Relaxed crystal structures

LaCl3 (P63/m), relaxed in r2SCAN0:
{"group": "P6_3/m", "cell": {"a": 7.533, "c": 4.376}, "sites": [["La", "2c", "1/3", "2/3", 0.25], ["Cl", "6h", 0.3903, 0.0864, 0.25]]}

Cs3LaCl6 (Fm-3m), relaxed in r2SCAN0:
{"group": "Fm-3m", "cell": {"a": 12.044}, "sites": [["La", "4a", 0, 0, 0], ["Cs", "4b", 0.5, 0.5, 0.5], ["Cs", "8c", 0.25, 0.25, 0.25], ["Cl", "24e", 0.2298, 0, 0]]}

Cs2KLaCl6 (Fm-3m), relaxed in r2SCAN0:
{"group": "Fm-3m", "cell": {"a": 11.472}, "sites": [["La", "4a", 0, 0, 0], ["K", "4b", 0.5, 0.5, 0.5], ["Cs", "8c", 0.25, 0.25, 0.25], ["Cl", "24e", 0.2409, 0, 0]]}

Fr2NaLaCl6 (Fm-3m), relaxed in r2SCAN0:
{"group": "Fm-3m", "cell": {"a": 11.051}, "sites": [["La", "4a", 0, 0, 0], ["Na", "4b", 0.5, 0.5, 0.5], ["Fr", "8c", 0.25, 0.25, 0.25], ["Cl", "24e", 0.2506, 0, 0]]}

LaLuCl6 (P312), relaxed in r2SCAN0:
{"group": "P312", "cell": {"a": 7.115, "c": 6.395}, "sites": [["La", "1c", "1/3", "2/3", 0], ["Lu", "1e", "2/3", "1/3", 0], ["Cl", "6l", 0.3803, 0.3582, 0.2312]]}

Cs2KLaCl6 (R-3), relaxed in r2SCAN0:
{"group": "R-3", "cell": {"a": 8.206, "c": 19.045}, "sites": [["Cs", "6c", 0, 0, 0.2546], ["K", "3a", 0, 0, 0], ["La", "3b", 0, 0, 0.5], ["Cl", "18f", 0.0241, 0.438, 0.2502]]}

Fr2KLaCl6 (R-3), relaxed in r2SCAN0:
{"group": "R-3", "cell": {"a": 8.226, "c": 19.256}, "sites": [["Fr", "6c", 0, 0, 0.2514], ["K", "3a", 0, 0, 0], ["La", "3b", 0, 0, 0.5], ["Cl", "18f", 0.0209, 0.4486, 0.249]]}

CsLaCl4 (Cmc21), relaxed in r2SCAN0:
{"group": "Cmc2_1", "cell": {"a": 5.618, "b": 20.548, "c": 7.978}, "sites": [["Cs", "4a", 0.5, 0.3356, 0.46], ["La", "4a", 0, 0.4105, 0.0154], ["Cl", "4a", 0, 0.3392, 0.7333], ["Cl", "4a", 0, 0.3015, 0.2072], ["Cl", "4a", 0, 0.4681, 0.3468], ["Cl", "4a", 0.5, 0.4224, 0.043]]}

Cs3LaCl6 (R3), relaxed in r2SCAN0:
{"group": "R3", "cell": {"a": 8.426, "c": 20.604}, "sites": [["Cs", "3a", 0, 0, 0.28], ["Cs", "3a", 0, 0, 0.787], ["Cs", "3a", 0, 0, 0.0094], ["La", "3a", 0, 0, 0.5025], ["Cl", "9b", 0.0233, 0.4168, 0.2388], ["Cl", "9b", 0.9414, 0.5751, 0.7513]]}

Fr2NaLaCl6 (P-3m1), relaxed in r2SCAN0:
{"group": "P-3m1", "cell": {"a": 7.609, "c": 6.961}, "sites": [["La", "1a", 0, 0, 0], ["Na", "1b", 0, 0, 0.5], ["Fr", "2d", "1/3", "2/3", 0.6939], ["Cl", "6i", 0.1643, 0.8357, 0.2508]]}

Fr2NaLaCl6 (R3), relaxed in r2SCAN0:
{"group": "R3", "cell": {"a": 7.587, "c": 22.781}, "sites": [["La", "3a", 0, 0, 0.165], ["Na", "3a", 0, 0, 0.8406], ["Fr", "3a", 0, 0, 0.37], ["Fr", "3a", 0, 0, 0.637], ["Cl", "9b", 0.3195, 0.0825, 0.2425], ["Cl", "9b", 0.671, 0.9086, 0.7614]]}
